Relaxed structures: Nb(110) on HfN(001) (rock salt structure)

The metal film is strained to fit the substrate, and the learned potential PET-MAD placed it. DFT then relaxed the substrate's upper half and the film's two nearest planes, with the rest of the film rigid.

The substrate's slab alone (36 Hf and 36 N atoms), relaxed in r2SCAN+rVV10:
72
Lattice="3.1926 6.3852 0 -12.7705 3.1926 0 0 0 27.583" pbc="T T F"
N -4.789 1.596 5.5
N -1.596 1.596 5.5
N -11.174 4.788 5.5
N -7.981 4.788 5.5
N -4.789 4.788 5.5
N -1.596 4.788 5.5
N 1.596 4.788 5.5
N -7.981 7.981 5.5
N -4.789 7.981 5.5
Hf 0 0 5.663
Hf -9.578 3.192 5.663
Hf -6.385 3.192 5.663
Hf -3.192 3.192 5.663
Hf 0 3.192 5.663
Hf -9.578 6.385 5.663
Hf -6.385 6.385 5.663
Hf -3.192 6.385 5.663
Hf 0 6.385 5.663
N 0 0 7.816
Hf -4.789 1.596 7.816
Hf -1.596 1.596 7.816
N -9.578 3.193 7.816
N -6.385 3.193 7.816
N -3.193 3.193 7.816
N 0 3.193 7.816
Hf -11.174 4.789 7.816
Hf -7.982 4.789 7.816
Hf -4.789 4.789 7.816
Hf -1.596 4.789 7.816
Hf 1.596 4.789 7.816
N -9.578 6.385 7.816
N -6.385 6.385 7.816
N -3.193 6.385 7.816
N 0 6.385 7.816
Hf -7.982 7.981 7.816
Hf -4.789 7.981 7.816
Hf 0 0 10.06
N -4.789 1.596 10.101
N -1.596 1.596 10.101
Hf -9.578 3.192 10.06
Hf -6.385 3.192 10.06
Hf -3.193 3.193 10.06
Hf 0 3.193 10.06
N -11.174 4.789 10.101
N -7.982 4.789 10.101
N -4.789 4.789 10.101
N -1.596 4.789 10.101
N 1.596 4.789 10.101
Hf -9.578 6.385 10.06
Hf -6.385 6.385 10.06
Hf -3.193 6.385 10.06
Hf 0 6.385 10.06
N -7.982 7.981 10.101
N -4.789 7.981 10.101
Hf -4.789 1.596 12.24
Hf -1.596 1.596 12.24
Hf -11.174 4.788 12.24
Hf -7.981 4.788 12.24
Hf -4.789 4.789 12.24
Hf -1.596 4.789 12.24
Hf 1.597 4.788 12.24
Hf -7.981 7.981 12.24
Hf -4.789 7.981 12.24
N 0 0 12.391
N -9.578 3.192 12.391
N -6.385 3.192 12.391
N -3.192 3.192 12.391
N 0 3.192 12.391
N -9.578 6.385 12.391
N -6.385 6.385 12.391
N -3.192 6.385 12.391
N 0 6.385 12.391

The strained film alone (48 Nb atoms), relaxed in r2SCAN+rVV10:
48
Lattice="3.1926 6.3852 0 -12.7705 3.1926 0 0 0 27.583" pbc="T T F"
Nb -0.352 1.456 14.75
Nb -3.544 2.254 14.75
Nb -6.737 3.052 14.75
Nb -9.93 3.851 14.75
Nb -1.416 4.117 14.75
Nb -4.609 4.915 14.75
Nb -7.801 5.713 14.75
Nb 0.713 5.979 14.75
Nb -10.994 6.511 14.75
Nb -2.48 6.777 14.75
Nb -5.673 7.575 14.75
Nb -8.865 8.373 14.75
Nb -1.949 1.856 16.986
Nb -5.141 2.654 16.986
Nb -8.334 3.452 16.986
Nb 0.18 3.718 16.986
Nb -11.527 4.251 16.986
Nb -3.013 4.517 16.986
Nb -6.206 5.315 16.986
Nb 2.308 5.581 16.986
Nb -9.398 6.113 16.986
Nb -0.885 6.379 16.986
Nb -4.077 7.177 16.986
Nb -7.27 7.975 16.986
Nb -0.352 1.458 19.319
Nb -3.545 2.256 19.319
Nb -6.737 3.054 19.319
Nb -9.93 3.853 19.319
Nb -1.416 4.119 19.319
Nb -4.609 4.917 19.319
Nb -7.802 5.715 19.319
Nb 0.712 5.981 19.319
Nb -10.994 6.513 19.319
Nb -2.481 6.779 19.319
Nb -5.673 7.577 19.319
Nb -8.866 8.376 19.319
Nb -1.948 1.857 21.65
Nb -5.141 2.655 21.65
Nb -8.334 3.454 21.65
Nb 0.18 3.72 21.65
Nb -11.526 4.252 21.65
Nb -3.013 4.518 21.65
Nb -6.205 5.316 21.65
Nb 2.309 5.582 21.65
Nb -9.398 6.114 21.65
Nb -0.884 6.38 21.65
Nb -4.077 7.178 21.65
Nb -7.269 7.976 21.65
